Relaxed crystal structures

Sb2Te3 (C2/c), relaxed in r2SCAN+D4:
{"group": "C2/c", "cell": {"a": 10.088, "b": 8.518, "c": 11.041, "beta": 138.22}, "sites": [["Sb", "8f", 0.317, 0.1306, 0.8662], ["Te", "8f", 0.6018, 0.3613, 0.981], ["Te", "4e", 0.5, 0.1441, 0.25]]}

Sb2Te3 (P4/m), relaxed in r2SCAN+D4:
{"group": "P4/m", "cell": {"a": 8.928, "c": 3.965}, "sites": [["Te", "1a", 0, 0, 0], ["Sb", "4j", 0.1698, 0.5118, 0], ["Te", "1d", 0.5, 0.5, 0.5], ["Te", "4k", 0.2575, 0.1551, 0.5]]}

Sb2Te3 (I4/m), relaxed in r2SCAN+D4:
{"group": "I4/m", "cell": {"a": 10.045, "c": 6.237}, "sites": [["Te", "2a", 0, 0, 0], ["Sb", "8h", 0.1976, 0.4081, 0], ["Te", "2b", 0, 0, 0.5], ["Te", "8h", 0.3135, 0.1003, 0]]}

Sb2Te3 (P4/nmm), relaxed in r2SCAN+D4:
{"group": "P4/nmm", "origin": 2, "cell": {"a": 4.443, "c": 15.565}, "sites": [["Te", "2a", 0.75, 0.25, 0], ["Sb", "2c", 0.25, 0.25, 0.1918], ["Te", "2c", 0.25, 0.25, 0.3839], ["Sb", "2c", 0.25, 0.25, 0.6094], ["Te", "2c", 0.25, 0.25, 0.7919]]}

Sb2Te3 (Cmcm), relaxed in r2SCAN+D4:
{"group": "Cmcm", "cell": {"a": 4.169, "b": 30.876, "c": 4.724}, "sites": [["Te", "4c", 0, 0.2548, 0.25], ["Sb", "4c", 0, 0.8494, 0.25], ["Te", "4c", 0, 0.9447, 0.25], ["Sb", "4c", 0, 0.5524, 0.25], ["Te", "4c", 0, 0.644, 0.25]]}

Sb2Te3 (P21/m), relaxed in r2SCAN+D4:
{"group": "P2_1/m", "cell": {"a": 4.44, "b": 4.473, "c": 16.45, "beta": 105.64}, "sites": [["Sb", "2e", -0.0533, 0.25, 0.1967], ["Sb", "2e", 0.3541, 0.25, 0.602], ["Te", "2e", 0.1355, 0.25, 0.4019], ["Te", "2e", 0.5345, 0.25, 0.7924], ["Te", "2e", 0.759, 0.25, 0.0098]]}

Sb2Te3 (Pmmn), relaxed in r2SCAN+D4:
{"group": "Pmmn", "origin": 2, "cell": {"a": 4.138, "b": 4.741, "c": 15.652}, "sites": [["Te", "2b", 0.25, 0.75, 0.989], ["Sb", "2a", 0.25, 0.25, 0.1956], ["Te", "2a", 0.25, 0.25, 0.3861], ["Sb", "2a", 0.25, 0.25, 0.61], ["Te", "2a", 0.25, 0.25, 0.7916]]}

Sb2Te3 (Pmm2), relaxed in r2SCAN+D4:
{"group": "Pmm2", "cell": {"a": 4.648, "b": 4.244, "c": 15.735}, "sites": [["Te", "1a", 0, 0, 0.01], ["Te", "1d", 0.5, 0.5, 0.9891], ["Sb", "1c", 0.5, 0, 0.2058], ["Te", "1b", 0, 0.5, 0.2163], ["Te", "1c", 0.5, 0, 0.3876], ["Sb", "1b", 0, 0.5, 0.3975], ["Sb", "1a", 0, 0, 0.6077], ["Te", "1d", 0.5, 0.5, 0.5983], ["Te", "1a", 0, 0, 0.7909], ["Sb", "1d", 0.5, 0.5, 0.7973]]}

Sb2Te3 (C2/m), relaxed in r2SCAN+D4:
{"group": "C2/m", "cell": {"a": 24.539, "b": 4.248, "c": 10.325, "beta": 141.09}, "sites": [["Te", "4i", 0.0735, 0, 0.2868], ["Sb", "4i", 0.4827, 0, 0.2511], ["Te", "4i", 0.8638, 0, 0.224], ["Sb", "4i", 0.2637, 0, 0.2079], ["Te", "4i", 0.6686, 0, 0.1868]]}

Sb2Te3 (Cmcm), relaxed in rev-vdW-DF2:
{"group": "Cmcm", "cell": {"a": 4.429, "b": 30.278, "c": 4.503}, "sites": [["Te", "4c", 0, 0.2511, 0.25], ["Sb", "4c", 0, 0.8459, 0.25], ["Te", "4c", 0, 0.9448, 0.25], ["Sb", "4c", 0, 0.5497, 0.25], ["Te", "4c", 0, 0.6445, 0.25]]}

Sb2Te3 (Cmcm), relaxed in r2SCAN+D4:
{"group": "Cmcm", "cell": {"a": 4.343, "b": 31.647, "c": 4.571}, "sites": [["Sb", "4c", 0, 0.0541, 0.25], ["Sb", "4c", 0, 0.3522, 0.25], ["Te", "4c", 0, 0.1448, 0.25], ["Te", "4c", 0, 0.2553, 0.25], ["Te", "4c", 0, 0.4488, 0.25]]}

Sb2Te3 (Pnma), relaxed in r2SCAN+D4:
{"group": "Pnma", "cell": {"a": 8.876, "b": 4.085, "c": 17.906}, "sites": [["Sb", "4c", 0.814, 0.25, 0.5719], ["Sb", "4c", 0.0625, 0.25, 0.1881], ["Te", "4c", -0.0309, 0.25, 0.3984], ["Te", "4c", 0.105, 0.75, 0.0727], ["Te", "4c", 0.7914, 0.75, 0.2258]]}
